Relaxed point defects in C2ON2 (P63/m)

Each is one defect in a periodic cell, named by the atoms that it adds and removes. Nearby atoms may have rearranged, and its site needn't be the most stable one. Unless it was free, the lattice is the bulk crystal's, which may come from another functional.

As in place of one C atom (AsC35N36O18, atomic moments summing to 0.5 μB), loosely relaxed in HSE06:
90
Lattice="9.0531 0 -5.3424 -4.5266 7.8403 -5.3424 4.5266 7.8403 5.3424" pbc="T T T"
N 5.61 9.297 -9.358
N 2.729 8.009 -9.332
N 3.411 6.241 -6.71
O 0.746 7.795 -6.712
C 0.411 8.977 -6.729
N 2.63 9.757 -6.665
C 7.647 10.792 -6.67
O 6.456 11.096 -6.674
C 5.577 3.678 -6.574
O 6.417 4.578 -6.583
N 3.758 5.177 -6.645
N 6.412 7.688 -6.603
N 7.201 8.485 -6.642
N 3.712 9.471 -6.604
N 4.481 7.389 -4.09
O 2.783 11.06 -4.058
N 10.065 2.577 -4.018
O 7.49 3.029 -3.98
C 9.694 3.845 -4.009
C 0.223 3.863 -4.016
C 8.259 3.983 -3.985
O 2.442 4.676 -4.026
C 1.236 4.903 -4.023
C -1.607 5.441 -3.99
N -2.88 5.752 -3.974
As 7.477 5.756 -3.96
C 0.671 6.229 -4.026
C -0.727 6.586 -4.01
C 9.07 6.871 -3.982
N 1.458 7.276 -4.035
O -1.121 7.75 -4.011
O 8.898 8.084 -3.986
N 2.003 8.255 -4.04
N 6.05 9.536 -4
N 5.511 10.52 -4.009
C 5.04 11.742 -4.011
C 3.612 11.964 -4.038
O 7.275 12.48 -3.985
C 6.077 12.754 -3.997
C 3.262 13.372 -4.036
N 9.647 13.979 -3.961
C 5.562 14.103 -4
N 6.461 15.058 -3.994
N 4.629 6.308 -3.91
N 2.639 0.626 -1.39
C 3.554 1.567 -1.4
C 5.883 2.238 -1.386
C 3.076 2.935 -1.397
O 1.884 3.231 -1.377
C 5.573 3.654 -1.401
C 4.146 3.913 -1.407
O 6.424 4.542 -1.385
N 6.442 7.65 -1.38
O 0.777 7.794 -1.369
C 0.446 8.977 -1.354
N 3.738 9.422 -1.44
N 2.662 9.738 -1.409
C 1.395 10.074 -1.379
C 1.091 11.491 -1.356
O 1.944 12.376 -1.364
N 3.777 5.169 -1.343
N 3.458 6.242 -1.278
O 9.873 7.817 -1.263
N 7.22 8.458 -1.32
C 9.513 8.99 -1.252
C -0.934 9.422 -1.333
C 8.122 9.408 -1.267
N 11.709 9.798 -1.295
C 7.622 10.769 -1.27
O 6.426 11.047 -1.302
C -0.332 11.765 -1.331
N -0.688 13.027 -1.333
C 10.435 10.109 -1.233
C 8.675 11.765 -1.245
O 2.88 4.496 1.309
C 1.694 4.837 1.328
N 6.513 5.83 1.293
N 5.43 6.123 1.28
C 1.318 6.239 1.35
C 8.697 6.662 1.329
N 2.316 7.099 1.346
O 8.318 7.83 1.334
N 3.056 7.943 1.342
N 5.613 9.428 1.294
N 5.202 10.472 1.312
C 3.31 11.888 1.344
O 2.507 10.958 1.352
N 3.542 6.269 4.01
N 6.372 7.674 3.962
N 3.738 9.509 3.986

As in place of one C atom (AsC35N36O18, charge -1), loosely relaxed in HSE06:
90
Lattice="9.0531 0 -5.3424 -4.5266 7.8403 -5.3424 4.5266 7.8403 5.3424" pbc="T T T"
N 5.1 6.201 -9.277
N 2.668 8.005 -9.338
N 5.591 9.333 -9.32
N 3.355 6.248 -6.751
O 6.362 4.621 -6.709
N 3.701 5.181 -6.692
O 0.704 7.786 -6.724
C 0.375 8.971 -6.742
N 2.589 9.752 -6.688
C 5.542 3.713 -6.638
N 3.676 9.481 -6.645
C 7.684 10.734 -6.613
O 6.488 11.015 -6.587
N 7.292 8.421 -6.529
N 6.539 7.597 -6.411
O 2.403 4.671 -4.059
N 4.498 6.962 -4.093
N 1.511 7.279 -4.076
N 2.153 8.196 -4.106
N 10.086 2.62 -3.984
O 7.541 3.126 -3.952
C 0.175 3.907 -4.04
C 9.763 3.891 -3.978
C 8.311 4.097 -3.957
C 1.204 4.928 -4.048
C -1.619 5.526 -3.987
N -2.888 5.847 -3.955
N 4.803 5.901 -4.009
C 0.676 6.27 -4.046
C -0.714 6.651 -4.008
C 9.191 6.907 -3.962
O -1.081 7.824 -3.995
O 9.098 8.141 -3.969
N 5.817 9.441 -3.986
N 5.39 10.477 -4.007
O 2.708 11.065 -4.035
C 4.973 11.72 -4.023
C 3.546 11.961 -4.042
O 7.218 12.439 -4.001
C 6.021 12.72 -4.019
C 3.213 13.37 -4.043
C 5.522 14.077 -4.017
N 6.421 15.034 -4.006
As 7.629 5.863 -3.905
N 6.508 7.596 -1.495
N 2.599 0.626 -1.4
C 3.517 1.561 -1.422
C 5.842 2.231 -1.396
C 3.028 2.928 -1.433
O 1.836 3.22 -1.437
C 5.519 3.648 -1.357
C 4.092 3.906 -1.432
N 3.741 5.166 -1.355
O 0.88 7.805 -1.426
N 7.235 8.446 -1.377
C 0.518 8.975 -1.354
N 3.785 9.429 -1.435
N 2.714 9.768 -1.409
C 1.447 10.093 -1.377
O 1.942 12.404 -1.362
O 6.362 4.529 -1.257
N 3.461 6.251 -1.289
C -0.866 9.381 -1.286
C 8.115 9.418 -1.284
N 11.698 9.851 -1.284
C 7.594 10.764 -1.299
O 6.393 11.032 -1.334
C 1.108 11.498 -1.343
C -0.318 11.737 -1.299
C 8.63 11.778 -1.284
N -0.703 12.989 -1.301
O 9.89 7.861 -1.188
C 9.512 9.026 -1.236
C 10.422 10.152 -1.242
N 5.565 9.473 1.244
O 2.978 4.461 1.33
N 6.469 5.848 1.295
N 5.394 6.167 1.291
C 8.661 6.647 1.313
O 8.291 7.819 1.33
N 5.142 10.511 1.276
O 2.449 11.05 1.348
C 3.269 11.962 1.339
C 1.793 4.837 1.35
C 1.449 6.24 1.376
N 2.436 7.097 1.375
N 3.107 8.005 1.375
N 3.501 6.224 4.045
N 6.323 7.681 3.964
N 3.725 9.552 4.014

S in place of one N atom (C36N35O18S, charge +1), loosely relaxed in r2SCAN+rVV10:
90
Lattice="9.0531 0 -5.3424 -4.5266 7.8403 -5.3424 4.5266 7.8403 5.3424" pbc="T T T"
N 5.248 6.226 -9.272
N 2.637 8.011 -9.336
C 0.441 9.022 -6.757
C 5.573 3.665 -6.685
O 6.423 4.563 -6.656
N 3.766 5.179 -6.655
O 0.747 7.829 -6.7
N 2.681 9.769 -6.676
N 3.455 6.266 -6.641
N 6.431 7.739 -6.576
N 3.772 9.479 -6.638
N 7.224 8.543 -6.52
C 7.659 10.861 -6.483
O 6.459 11.165 -6.543
N 9.783 2.424 -4.012
O 6.95 3.146 -4.034
C 9.275 3.649 -4.017
C 0.351 3.974 -4.021
C 7.839 3.99 -4.033
O 2.607 4.718 -4.034
C 1.402 4.981 -4.019
C 7.62 5.429 -4.034
C -1.433 5.628 -3.967
N 6.36 5.834 -4.037
C 10.004 6.012 -4.006
N 5.293 6.198 -4.038
C 0.882 6.347 -3.993
C 8.604 6.504 -4.012
C -0.51 6.746 -3.978
N 1.788 7.304 -3.992
O 8.326 7.696 -4.003
O -0.874 7.938 -3.972
N 2.605 8.084 -3.99
S -2.241 10.257 -3.991
N 5.278 10.468 -3.951
O 2.607 11.081 -3.982
C 4.894 11.726 -3.959
C 3.461 11.974 -3.981
O 7.162 12.441 -3.95
C 5.961 12.726 -3.965
C 3.129 13.4 -4.006
C 5.46 14.093 -4
N 6.371 15.045 -3.998
N -2.712 5.935 -3.948
N 5.629 9.393 -3.946
N 2.65 0.722 -1.482
C 3.584 1.652 -1.502
C 3.123 3.032 -1.505
O 1.93 3.361 -1.457
C 4.217 3.994 -1.467
C 5.935 2.27 -1.382
C 5.649 3.697 -1.416
O 6.52 4.571 -1.397
N 3.872 5.266 -1.444
N 3.573 6.357 -1.42
O 9.859 7.779 -1.428
N 7.198 8.438 -1.36
C 9.501 8.963 -1.398
C 8.107 9.388 -1.376
N 11.713 9.784 -1.389
C 10.432 10.085 -1.384
N 6.401 7.635 -1.343
N 3.786 9.5 -1.329
N 2.703 9.818 -1.285
C 7.602 10.759 -1.336
O 6.401 11.042 -1.307
C 8.666 11.756 -1.33
O 1.964 12.469 -1.281
O 0.82 7.856 -1.213
C 0.484 9.045 -1.187
C 1.429 10.152 -1.234
C 1.117 11.575 -1.228
C -0.322 11.841 -1.18
N -0.684 13.108 -1.216
C -0.909 9.486 -1.129
C 1.236 4.645 1.336
N 6.373 5.831 1.327
N 5.25 5.983 1.322
C 8.594 6.678 1.319
N 1.913 6.922 1.347
O 8.241 7.861 1.29
N 5.552 9.462 1.288
N 5.256 10.553 1.304
O 2.454 4.116 1.351
N 2.661 7.767 1.352
O 2.603 11.141 1.351
C 3.44 12.048 1.351
N 6.383 7.757 3.886
N 3.761 9.526 3.951
N 3.561 6.363 4.091

S in place of one N atom (C36N35O18S, charge -1), loosely relaxed in r2SCAN+rVV10:
90
Lattice="9.0531 0 -5.3424 -4.5266 7.8403 -5.3424 4.5266 7.8403 5.3424" pbc="T T T"
O 0.684 7.757 -6.79
C 0.348 8.946 -6.788
C 5.615 3.704 -6.662
N 3.825 5.236 -6.719
N 3.532 6.328 -6.744
N 2.572 9.737 -6.676
O 6.468 4.587 -6.579
N 3.671 9.474 -6.647
C 7.661 10.809 -6.513
O 6.463 11.102 -6.494
N 6.466 7.671 -6.408
N 7.252 8.484 -6.43
C 0.196 4.161 -4.058
O 2.557 4.552 -4.07
C 1.396 4.983 -4.052
C 3.149 13.332 -4.086
C 5.466 14.061 -4.058
N 7.113 0.194 -4.018
N 9.571 2.279 -3.984
O 6.984 3.141 -3.973
C 9.332 3.569 -3.969
C 7.909 3.96 -3.962
C -1.407 6.066 -4.016
C 1.048 6.386 -4.016
N -2.71 6.484 -4.023
C -0.295 6.977 -3.996
N 2.043 7.237 -4.02
N -3.39 7.497 -4.024
N 2.895 7.988 -4.021
O -0.391 8.222 -3.964
S -2.605 9.399 -3.993
N 5.33 10.441 -3.963
O 2.664 11.006 -4.045
C 4.935 11.694 -3.994
C 3.498 11.916 -4.043
O 7.192 12.443 -3.963
C 5.987 12.707 -4
N 6.355 15.037 -4.038
C 7.634 5.398 -3.936
N 6.369 5.753 -3.941
N 5.274 6.038 -3.946
C 9.963 5.983 -3.938
C 8.597 6.483 -3.923
O 8.289 7.68 -3.905
N 5.675 9.365 -3.932
N 2.57 0.608 -1.609
C 3.488 1.548 -1.534
C 2.996 2.921 -1.49
O 1.802 3.223 -1.516
O 1.959 12.424 -1.483
C 5.818 2.211 -1.363
C 5.509 3.632 -1.356
C 4.076 3.899 -1.406
N 3.721 5.163 -1.375
N 3.435 6.258 -1.351
O 9.848 7.824 -1.359
C 9.508 9.013 -1.37
N 3.787 9.48 -1.398
C 8.116 9.452 -1.367
C 10.452 10.12 -1.371
C 7.628 10.828 -1.359
O 6.427 11.115 -1.361
C 8.704 11.809 -1.352
O 6.366 4.521 -1.311
N 6.411 7.699 -1.318
N 7.201 8.509 -1.34
N 2.701 9.794 -1.342
N 11.728 9.787 -1.346
C 1.43 10.117 -1.28
C 1.114 11.54 -1.342
O 0.841 7.817 -1.182
C 0.493 9.002 -1.189
C -0.32 11.794 -1.248
N -0.682 13.058 -1.237
C -0.894 9.438 -1.116
N 6.391 5.767 1.246
N 5.281 5.983 1.243
C 8.596 6.622 1.248
O 8.226 7.8 1.215
N 5.174 9.597 1.253
N 4.944 10.708 1.268
O 2.403 11.615 1.315
C 3.31 12.46 1.31
O 2.555 4.294 1.351
C 1.35 4.585 1.375
N 1.842 6.908 1.404
N 2.64 7.712 1.406
N 6.292 7.657 3.665
N 3.758 9.465 4.015
N 3.544 6.308 4.126

S in place of one N atom (C36N35O18S, atomic moments summing to 0.7 μB), loosely relaxed in r2SCAN+rVV10:
90
Lattice="9.0531 0 -5.3424 -4.5266 7.8403 -5.3424 4.5266 7.8403 5.3424" pbc="T T T"
N 5.374 6.223 -9.361
N 2.663 8.049 -9.347
C 5.598 3.707 -6.7
O 6.449 4.602 -6.72
N 3.803 5.232 -6.687
N 3.507 6.324 -6.686
O 0.802 7.827 -6.69
C 0.451 9.011 -6.704
N 3.754 9.518 -6.652
N 2.663 9.815 -6.658
N 7.19 8.491 -6.559
C 7.599 10.818 -6.595
O 6.404 11.117 -6.557
N 6.412 7.67 -6.541
N 9.464 2.583 -4.005
O 6.867 3.399 -3.998
C 0.416 3.839 -4.046
C 9.203 3.85 -4
C 7.78 4.227 -3.998
O 2.691 4.541 -4.041
C 1.49 4.826 -4.037
C -1.337 5.517 -4.029
C 7.548 5.667 -3.985
N -2.608 5.858 -4.023
N 6.285 6.035 -3.973
C 0.996 6.196 -4.022
C 9.911 6.207 -3.994
N 5.185 6.297 -3.963
C -0.392 6.624 -4.021
C 8.549 6.725 -3.981
N 1.893 7.159 -4.012
O -0.732 7.813 -4.015
O 8.274 7.929 -3.971
N 2.659 7.991 -4.001
N 5.61 9.388 -3.957
S -2.886 9.518 -4.009
N 5.323 10.481 -3.966
O 2.678 11.085 -3.984
C 4.957 11.744 -3.976
C 3.521 11.986 -3.987
O 7.223 12.462 -3.985
C 6.02 12.742 -3.988
C 3.184 13.406 -4.005
C 5.512 14.107 -4.008
N 6.412 15.068 -4.007
N 2.685 0.634 -1.455
O 1.878 3.252 -1.461
C 3.582 1.593 -1.417
C 3.076 2.962 -1.419
N 3.743 9.507 -1.354
N 11.723 9.805 -1.356
C 5.91 2.289 -1.323
C 5.581 3.708 -1.318
C 4.141 3.955 -1.347
O 6.425 4.608 -1.288
N 3.766 5.215 -1.332
N 3.456 6.303 -1.319
N 6.41 7.693 -1.323
O 0.774 7.817 -1.312
O 9.85 7.828 -1.334
N 7.201 8.502 -1.322
C 0.433 9.004 -1.303
C 9.505 9.014 -1.335
C -0.958 9.444 -1.255
C 8.113 9.449 -1.324
N 2.65 9.794 -1.346
C 1.374 10.115 -1.335
C 10.445 10.127 -1.349
C 7.619 10.819 -1.335
O 6.418 11.108 -1.337
C 1.058 11.538 -1.331
C -0.377 11.799 -1.314
C 8.689 11.808 -1.344
O 1.912 12.429 -1.342
N -0.735 13.066 -1.321
O 2.454 4.456 1.335
C 1.27 4.815 1.339
N 6.427 5.849 1.33
N 5.316 6.061 1.327
C 8.642 6.686 1.323
N 1.819 7.108 1.342
N 2.663 7.861 1.337
O 8.286 7.868 1.304
N 5.571 9.316 1.283
N 5.294 10.412 1.289
O 2.653 11.043 1.304
C 3.506 11.936 1.306
N 6.432 7.654 3.868
N 3.495 6.317 4.015
N 3.759 9.501 3.978

S in place of one N atom (C36N35O18S, charge +1), loosely relaxed in HSE06:
90
Lattice="9.0531 0 -5.3424 -4.5266 7.8403 -5.3424 4.5266 7.8403 5.3424" pbc="T T T"
N 5.284 6.219 -9.294
N 2.645 7.977 -9.349
C 0.433 9.023 -6.751
C 5.562 3.675 -6.688
O 6.408 4.567 -6.66
N 3.768 5.189 -6.672
N 3.468 6.27 -6.661
O 0.743 7.838 -6.696
N 3.747 9.482 -6.656
N 2.664 9.771 -6.682
N 6.436 7.767 -6.571
N 7.228 8.558 -6.515
C 7.666 10.862 -6.489
O 6.472 11.163 -6.549
O 2.604 4.701 -4.053
N 9.788 2.449 -4.008
O 6.968 3.153 -4.033
C 9.283 3.663 -4.008
C 0.36 3.959 -4.031
C 7.847 3.996 -4.026
C 1.404 4.962 -4.029
C 7.626 5.426 -4.02
C -1.413 5.607 -3.977
N 6.368 5.832 -4.025
N -2.687 5.92 -3.963
C 10.004 6.012 -3.991
N 5.308 6.188 -4.027
C 0.891 6.323 -3.995
C 8.609 6.491 -3.993
C -0.495 6.726 -3.975
N 1.804 7.268 -3.999
O 8.327 7.677 -3.979
O -0.865 7.906 -3.958
N 2.616 8.042 -3.999
N 5.595 9.394 -3.969
S -2.24 10.309 -3.982
N 5.266 10.467 -3.973
O 2.614 11.093 -3.994
C 4.894 11.724 -3.977
C 3.467 11.978 -3.991
O 7.149 12.432 -3.965
C 5.954 12.718 -3.975
C 3.142 13.397 -4.006
C 5.462 14.081 -4.001
N 6.379 15.024 -4.004
N 2.642 0.721 -1.46
C 3.58 1.643 -1.483
C 3.126 3.017 -1.494
C 4.208 3.978 -1.456
C 5.92 2.269 -1.378
O 1.938 3.342 -1.446
C 5.633 3.688 -1.405
O 6.493 4.564 -1.377
N 3.866 5.247 -1.438
N 3.578 6.331 -1.414
O 9.846 7.811 -1.402
C 9.487 8.988 -1.382
C 8.1 9.41 -1.366
N 11.692 9.792 -1.369
C 10.417 10.101 -1.373
N 6.398 7.67 -1.329
N 7.189 8.466 -1.346
N 3.764 9.513 -1.345
N 2.689 9.826 -1.301
C 7.603 10.777 -1.345
O 6.409 11.058 -1.326
C 8.662 11.768 -1.343
O 1.949 12.466 -1.312
O 0.818 7.88 -1.204
C 0.482 9.062 -1.186
C 1.42 10.163 -1.244
C 1.108 11.578 -1.248
C -0.324 11.841 -1.194
N -0.686 13.103 -1.233
C -0.904 9.496 -1.126
C 1.241 4.653 1.348
N 6.394 5.845 1.332
N 5.286 6.036 1.33
C 8.605 6.668 1.329
O 8.256 7.846 1.31
N 5.542 9.454 1.27
N 5.257 10.539 1.29
O 2.623 11.133 1.344
C 3.457 12.035 1.342
O 2.452 4.127 1.362
N 1.906 6.928 1.358
N 2.668 7.746 1.356
N 6.363 7.782 3.915
N 3.729 9.524 3.977
N 3.547 6.346 4.067

S in place of one N atom (C36N35O18S, atomic moments summing to 0.7 μB), loosely relaxed in HSE06:
90
Lattice="9.0531 0 -5.3424 -4.5266 7.8403 -5.3424 4.5266 7.8403 5.3424" pbc="T T T"
N 5.381 6.2 -9.352
N 2.661 8.019 -9.352
C 5.59 3.702 -6.695
O 6.436 4.594 -6.71
N 3.799 5.222 -6.691
N 3.509 6.306 -6.692
O 0.797 7.841 -6.691
C 0.447 9.019 -6.701
N 3.736 9.518 -6.662
N 2.654 9.813 -6.669
N 6.42 7.692 -6.576
N 7.198 8.5 -6.597
C 7.615 10.817 -6.618
O 6.425 11.111 -6.582
N 9.489 2.583 -3.995
O 6.889 3.405 -4.002
C 9.217 3.834 -3.993
C 0.414 3.855 -4.028
C 7.797 4.226 -3.998
O 2.673 4.557 -4.027
C 1.479 4.84 -4.025
C -1.335 5.525 -4.018
C 7.553 5.654 -3.994
N -2.604 5.858 -4.012
N 6.294 6.023 -3.986
C 0.989 6.207 -4.02
C 9.918 6.208 -3.992
N 5.208 6.302 -3.978
C -0.396 6.627 -4.014
C 8.555 6.701 -3.99
N 1.889 7.164 -4.013
O -0.743 7.808 -4.006
O 8.272 7.896 -3.985
N 2.654 7.984 -4.005
N 5.588 9.396 -3.97
S -2.885 9.503 -4.004
N 5.306 10.482 -3.978
O 2.676 11.096 -3.996
C 4.946 11.743 -3.983
C 3.517 11.992 -3.994
O 7.202 12.454 -3.984
C 6.006 12.734 -3.99
C 3.186 13.405 -4.006
C 5.508 14.095 -4.006
N 6.412 15.048 -4.009
N 2.687 0.641 -1.429
C 3.584 1.597 -1.397
C 3.084 2.961 -1.397
O 1.892 3.245 -1.433
N 11.709 9.802 -1.354
C 5.906 2.288 -1.334
C 5.574 3.699 -1.326
C 4.144 3.951 -1.34
O 6.413 4.597 -1.302
N 3.774 5.208 -1.327
N 3.47 6.289 -1.316
N 6.414 7.709 -1.319
O 0.775 7.838 -1.321
O 9.844 7.843 -1.341
N 7.202 8.508 -1.324
C 0.434 9.019 -1.314
C 9.498 9.022 -1.34
C -0.951 9.449 -1.283
N 3.732 9.507 -1.349
C 8.113 9.452 -1.33
N 2.648 9.797 -1.342
C 1.377 10.12 -1.334
C 10.436 10.128 -1.348
C 7.623 10.817 -1.336
O 6.429 11.106 -1.336
C 1.055 11.536 -1.334
C -0.373 11.801 -1.321
C 8.688 11.801 -1.345
O 1.904 12.423 -1.343
N -0.735 13.062 -1.331
O 2.437 4.459 1.349
C 1.266 4.819 1.349
N 6.434 5.859 1.331
N 5.334 6.082 1.327
C 8.646 6.676 1.328
N 1.824 7.108 1.342
N 2.661 7.853 1.332
O 8.292 7.852 1.316
N 5.57 9.344 1.311
N 5.297 10.432 1.315
O 2.664 11.061 1.32
C 3.512 11.951 1.32
N 6.437 7.671 3.894
N 3.499 6.305 4.002
N 3.735 9.499 3.98

S in place of one N atom (C36N35O18S, charge -1), loosely relaxed in HSE06:
90
Lattice="9.0531 0 -5.3424 -4.5266 7.8403 -5.3424 4.5266 7.8403 5.3424" pbc="T T T"
N 2.586 7.992 -9.372
N 3.544 6.32 -6.763
O 0.707 7.794 -6.784
C 0.36 8.973 -6.782
C 5.585 3.699 -6.678
N 3.811 5.231 -6.733
N 2.574 9.763 -6.667
O 6.431 4.58 -6.595
N 3.661 9.493 -6.633
C 7.68 10.791 -6.5
O 6.483 11.064 -6.494
N 6.515 7.665 -6.381
N 7.292 8.473 -6.403
C 0.155 4.23 -4.058
O 2.511 4.595 -4.075
C 1.358 5.029 -4.056
C 3.141 13.336 -4.071
C 5.453 14.045 -4.056
N 9.578 2.207 -3.981
O 7.012 3.091 -3.987
C 9.357 3.49 -3.972
C 7.938 3.896 -3.969
C -1.247 4.696 -4.037
C -1.429 6.144 -4.016
C 1.027 6.43 -4.018
N -2.725 6.556 -4.023
C -0.304 7.024 -3.992
N 2.033 7.263 -4.021
N -3.348 7.625 -4.013
N 2.904 7.975 -4.025
O -0.388 8.264 -3.954
S -2.609 9.316 -3.988
N 5.635 9.369 -3.954
N 5.299 10.439 -3.976
O 2.649 11.027 -4.022
C 4.912 11.691 -4.001
C 3.484 11.928 -4.03
O 7.16 12.424 -3.97
C 5.963 12.694 -4.005
N 6.352 15.009 -4.043
C 7.675 5.326 -3.94
N 6.417 5.695 -3.94
C 10.008 5.894 -3.946
N 5.34 6.01 -3.942
C 8.647 6.391 -3.926
O 8.346 7.582 -3.903
N 2.593 0.632 -1.627
C 3.508 1.569 -1.536
C 3.012 2.931 -1.485
O 1.822 3.223 -1.499
O 1.933 12.438 -1.466
C 5.823 2.235 -1.359
C 5.505 3.644 -1.356
C 4.08 3.912 -1.41
N 3.726 5.174 -1.378
N 3.448 6.261 -1.351
O 9.833 7.842 -1.363
C 9.488 9.021 -1.379
N 3.782 9.496 -1.382
C 8.102 9.456 -1.374
N 11.698 9.793 -1.374
C 10.425 10.123 -1.39
C 7.616 10.826 -1.366
O 6.42 11.108 -1.363
C 8.683 11.806 -1.364
O 6.353 4.534 -1.308
N 6.395 7.722 -1.316
N 7.187 8.517 -1.342
N 2.706 9.812 -1.326
C 1.44 10.135 -1.258
C 1.106 11.546 -1.324
O 0.882 7.846 -1.155
C 0.518 9.019 -1.165
C -0.322 11.786 -1.235
N -0.695 13.042 -1.234
C -0.866 9.433 -1.094
O 8.225 7.784 1.221
O 2.563 4.186 1.343
N 6.39 5.786 1.265
N 5.294 6.026 1.265
C 8.594 6.612 1.253
N 5.117 9.677 1.253
N 4.889 10.779 1.27
O 2.38 11.695 1.304
C 1.372 4.499 1.368
N 1.887 6.816 1.386
N 2.663 7.628 1.375
N 6.317 7.693 3.643
N 3.721 9.48 3.976
N 3.53 6.283 4.116

P in place of one C atom (C35N36O18P, charge +1), loosely relaxed in r2SCAN+rVV10:
90
Lattice="9.0531 0 -5.3424 -4.5266 7.8403 -5.3424 4.5266 7.8403 5.3424" pbc="T T T"
N 2.745 8.041 -9.379
N 5.491 9.455 -9.232
C 5.552 3.663 -6.762
N 6.49 7.626 -6.757
O 6.407 4.552 -6.736
N 3.762 5.191 -6.731
N 3.461 6.281 -6.723
N 7.237 8.474 -6.73
N 2.818 9.467 -6.687
C 1.551 9.853 -6.727
C 7.597 10.802 -6.67
O 0.802 7.603 -6.598
C 0.521 8.797 -6.617
N 3.88 9.092 -6.608
O 6.388 11.06 -6.621
O 2.584 11.26 -4.276
N 5.051 6.65 -4.184
O 6.618 3.063 -4.127
N 6.108 6.259 -4.063
O 8.169 8.006 -4.081
C 3.46 12.125 -4.136
C -1.295 5.51 -3.999
N -2.58 5.797 -4.023
C -0.383 6.639 -3.967
C 8.413 6.802 -3.987
O -0.751 7.818 -3.991
N 5.521 9.474 -3.987
N 5.222 10.563 -4.024
C 4.88 11.833 -4.046
O 7.167 12.472 -4.007
C 5.978 12.794 -4.02
N 9.9 13.899 -4.037
C 5.517 14.179 -4.023
N 6.451 15.101 -4.028
C 0.513 3.872 -3.942
O 2.77 4.631 -3.897
C 1.558 4.887 -3.918
C 7.33 5.798 -3.936
C 1.024 6.241 -3.919
C 9.76 6.27 -3.915
N 1.881 7.235 -3.911
N 2.56 8.141 -3.909
C 10.232 4.902 -3.796
N 9.587 2.651 -3.748
C 9.163 3.89 -3.599
P 7.43 4.107 -3.513
O 6.832 4.217 -1.894
C 5.832 3.382 -1.562
N 4.198 5.104 -1.457
C 10.391 10.078 -1.459
C 4.504 3.812 -1.407
N 3.79 6.155 -1.443
O 9.774 7.784 -1.367
C 0.469 9.037 -1.354
C 9.448 8.976 -1.394
C -0.931 9.446 -1.373
C 8.053 9.419 -1.361
N 11.67 9.774 -1.426
N 2.67 9.867 -1.362
C 1.388 10.169 -1.383
C 7.564 10.793 -1.361
C 1.036 11.583 -1.389
C -0.407 11.815 -1.355
C 8.645 11.768 -1.398
O 1.871 12.492 -1.416
C 3.325 2.9 -1.251
N 6.447 7.581 -1.326
O 0.834 7.858 -1.315
N 7.164 8.458 -1.338
N 3.759 9.56 -1.343
O 6.368 11.096 -1.326
N -0.79 13.075 -1.342
N 2.709 0.634 -1.205
C 3.708 1.503 -1.223
O 2.175 3.312 -1.197
C 7.695 5.714 1.286
N 6.418 6.03 1.33
N 1.674 7.172 1.344
N 2.52 7.916 1.277
O 2.767 11.026 1.285
C 3.594 11.939 1.338
N 5.311 6.264 1.367
C 8.663 6.805 1.35
O 8.346 7.997 1.417
N 5.69 9.355 1.371
N 5.416 10.452 1.384
O 2.368 4.599 1.457
N 3.436 6.325 4.008
N 3.726 9.553 3.952
N 6.371 7.75 4.132

P in place of one C atom (C35N36O18P, charge -1), loosely relaxed in r2SCAN+rVV10:
90
Lattice="9.0531 0 -5.3424 -4.5266 7.8403 -5.3424 4.5266 7.8403 5.3424" pbc="T T T"
N 5.085 6.265 -9.292
N 2.645 8.052 -9.331
N 5.504 9.335 -9.298
O 6.372 4.642 -6.721
N 3.689 5.181 -6.685
N 3.331 6.255 -6.731
O 0.648 7.774 -6.735
C 0.335 8.97 -6.749
N 2.576 9.727 -6.685
C 5.553 3.726 -6.643
N 3.674 9.463 -6.634
C 7.706 10.735 -6.636
O 6.505 11.024 -6.605
N 7.311 8.412 -6.474
N 6.572 7.57 -6.3
O 2.398 4.628 -4.051
N 1.551 7.261 -4.068
N 2.208 8.181 -4.088
C 3.205 13.376 -4.055
N 10.042 2.632 -3.961
C 0.139 3.907 -4.04
C 9.747 3.912 -3.96
C 1.198 4.91 -4.046
C -1.627 5.571 -4.007
N 4.942 5.663 -4.004
N -2.896 5.907 -3.975
C 0.692 6.269 -4.047
C -0.699 6.69 -4.017
N 4.512 6.688 -4.042
C 9.149 6.876 -3.952
O -1.047 7.875 -4.003
O 9.014 8.117 -3.96
N 5.775 9.406 -3.993
N 5.379 10.465 -4.014
O 2.698 11.058 -4.043
C 4.974 11.716 -4.03
C 3.539 11.96 -4.044
O 7.235 12.434 -4.008
C 6.033 12.718 -4.021
C 5.528 14.081 -4.023
N 6.421 15.047 -4.006
O 7.475 3.218 -3.947
C 8.288 4.166 -3.941
P 7.713 5.851 -3.918
N 6.548 7.549 -1.593
N 2.551 0.656 -1.4
C 3.476 1.589 -1.422
C 5.828 2.216 -1.393
C 3.011 2.972 -1.422
O 1.818 3.285 -1.421
C 5.531 3.648 -1.355
C 4.1 3.936 -1.412
O 0.895 7.774 -1.389
N 7.259 8.417 -1.43
N 3.829 9.405 -1.439
N 2.75 9.748 -1.419
C 1.479 10.074 -1.39
C 1.149 11.491 -1.371
O 1.994 12.395 -1.4
N -0.766 1.731 -1.314
O 6.392 4.519 -1.258
N 3.761 5.202 -1.324
C 0.539 8.954 -1.35
C -0.849 9.373 -1.274
C 8.13 9.401 -1.299
N 11.724 9.87 -1.274
C 7.596 10.749 -1.295
O 6.386 11.011 -1.333
C -0.283 11.736 -1.323
C 8.632 11.779 -1.281
N -0.666 12.992 -1.331
N 3.5 6.3 -1.249
O 9.924 7.846 -1.214
C 9.536 9.016 -1.247
C 10.442 10.158 -1.239
O 2.989 4.457 1.336
N 6.458 5.858 1.286
N 5.377 6.189 1.29
C 8.658 6.658 1.303
O 8.29 7.836 1.308
N 5.536 9.463 1.274
N 5.093 10.503 1.29
O 2.383 11.092 1.324
C 3.229 11.989 1.321
C 1.8 4.84 1.363
C 1.436 6.242 1.381
N 2.4 7.129 1.375
N 3.013 8.089 1.374
N 3.516 6.23 4.011
N 6.281 7.693 3.971
